Relaxed surfaces of SbLaTe (P4/nmm)

Miller indices refer to the conventional cell with roughly a = 4.4 Å, c = 9.6 Å. A slab's termination, or an adsorbate's site, needn't be the most stable one. Unless it was free, the lattice is the bulk crystal's, which may come from another functional.

A (001) slab (4 La, 4 Sb and 4 Te atoms), relaxed in r2SCAN+rVV10:
12
Lattice="4.3971 0 0 0 4.3971 0 0 0 32.4595" pbc="T T F"
Te 3.298 3.298 7.709
La 1.099 1.099 8.718
Sb 3.298 1.099 11.396
Sb 1.099 3.298 11.396
La 3.298 3.298 14.083
Te 1.099 1.099 15.001
Te 3.298 3.298 17.459
La 1.099 1.099 18.377
Sb 3.298 1.099 21.063
Sb 1.099 3.298 21.063
La 3.298 3.298 23.741
Te 1.099 1.099 24.751

A (001) slab with Sb2Te4 beyond the crystal's formula (6 La, 8 Sb and 10 Te atoms), relaxed in r2SCAN+rVV10:
24
Lattice="4.3971 0 0 0 8.7942 0 0 0 37.3673" pbc="T T F"
Te 3.115 4.116 8.582
Te 3.115 1.707 9.89
Te 3.115 6.047 10.774
La 0.916 3.672 11.292
Sb 3.115 7.564 13.598
Sb 0.916 1.277 13.732
Sb 3.115 3.236 13.939
Sb 0.916 5.665 14.009
La 3.115 1.1 16.493
La 3.115 5.474 16.609
Te 0.916 7.712 17.409
Te 0.916 3.274 17.494
Te 3.115 1.124 19.874
Te 3.115 5.479 19.958
La 0.916 7.717 20.758
La 0.916 3.297 20.874
Sb 0.916 1.161 23.429
Sb 3.115 7.526 23.358
Sb 3.115 3.12 23.635
Sb 0.916 5.627 23.769
La 3.115 0.725 26.075
Te 0.916 7.145 26.594
Te 0.916 2.69 27.478
Te 0.916 0.281 28.785

A (001) slab with Te4 beyond the crystal's formula (4 La, 4 Sb and 8 Te atoms), relaxed in r2SCAN+rVV10:
16
Lattice="4.3971 0 0 0 8.7942 0 0 0 27.7306" pbc="T T F"
Te 1.085 2.718 7.864
Te 0.013 0.241 8.207
Te 3.204 5.485 10.064
Te 3.21 0.929 10.611
La 1.023 3.309 11.088
La 1.005 7.492 11.31
Sb 3.245 3.141 13.797
Sb 1.148 5.315 13.847
Sb 1.17 0.964 13.893
Sb 3.219 7.526 13.933
La 3.398 5.256 16.459
La 3.377 1.082 16.598
Te 1.196 7.496 17.134
Te 1.2 3.231 17.659
Te 4.389 6.847 19.549
Te 3.294 0.527 19.832
